Relaxed crystal structures

Sr2Pd6As5 (I4/mmm), relaxed in r2SCAN:
{"group": "I4/mmm", "cell": {"a": 4.345, "c": 26.352}, "sites": [["Sr", "4e", 0, 0, 0.1524], ["Pd", "4d", 0, 0.5, 0.25], ["Pd", "8g", 0, 0.5, 0.0539], ["As", "2a", 0, 0, 0], ["As", "4e", 0, 0, 0.301], ["As", "4e", 0, 0, 0.3972]]}

Ca2Pd6As5 (I4/mmm), relaxed in r2SCAN:
{"group": "I4/mmm", "cell": {"a": 4.281, "c": 26.112}, "sites": [["Ca", "4e", 0, 0, 0.1535], ["Pd", "4d", 0, 0.5, 0.25], ["Pd", "8g", 0, 0.5, 0.0552], ["As", "2a", 0, 0, 0], ["As", "4e", 0, 0, 0.302], ["As", "4e", 0, 0, 0.3956]]}

Ca2Cu6As5 (C2/m), relaxed in r2SCAN:
{"group": "I2/m", "cell": {"a": 4.216, "b": 4.134, "c": 25.323, "beta": 89.01}, "sites": [["Ca", "4i", 0.015, 0, 0.1479], ["Cu", "4i", 0.5672, 0, 0.2485], ["Cu", "4i", 0.4816, 0, 0.0529], ["Cu", "4i", 0.5869, 0, 0.5508], ["As", "2a", 0, 0, 0], ["As", "4i", 0.0536, 0, 0.2996], ["As", "4i", -0.0702, 0, 0.3982]]}

Ba2Ag6As5 (I4/mmm), relaxed in r2SCAN:
{"group": "I4/mmm", "cell": {"a": 4.586, "c": 28.11}, "sites": [["Ba", "4e", 0, 0, 0.1487], ["Ag", "4d", 0, 0.5, 0.25], ["Ag", "8g", 0, 0.5, 0.0522], ["As", "2a", 0, 0, 0], ["As", "4e", 0, 0, 0.3031], ["As", "4e", 0, 0, 0.3926]]}

Sr2Cu6As5 (I4/mmm), relaxed in r2SCAN:
{"group": "I4/mmm", "cell": {"a": 4.217, "c": 26.043}, "sites": [["Sr", "4e", 0, 0, 0.148], ["Cu", "4d", 0, 0.5, 0.25], ["Cu", "8g", 0, 0.5, 0.0505], ["As", "2a", 0, 0, 0], ["As", "4e", 0, 0, 0.2997], ["As", "4e", 0, 0, 0.4002]]}

Ba2Pd6As5 (I4/mmm), relaxed in r2SCAN:
{"group": "I4/mmm", "cell": {"a": 4.27, "c": 30.167}, "sites": [["Ba", "4e", 0, 0, 0.1478], ["Pd", "4d", 0, 0.5, 0.25], ["Pd", "8g", 0, 0.5, 0.0477], ["As", "2a", 0, 0, 0], ["As", "4e", 0, 0, 0.2929], ["As", "4e", 0, 0, 0.4082]]}

SrCu2As2 (C2/m), relaxed in r2SCAN:
{"group": "I2/m", "cell": {"a": 4.302, "b": 4.198, "c": 10.395, "beta": 89.91}, "sites": [["Sr", "2a", 0, 0, 0], ["Cu", "4i", 0.5616, 0, 0.2474], ["As", "4i", 0.0521, 0, 0.3693]]}
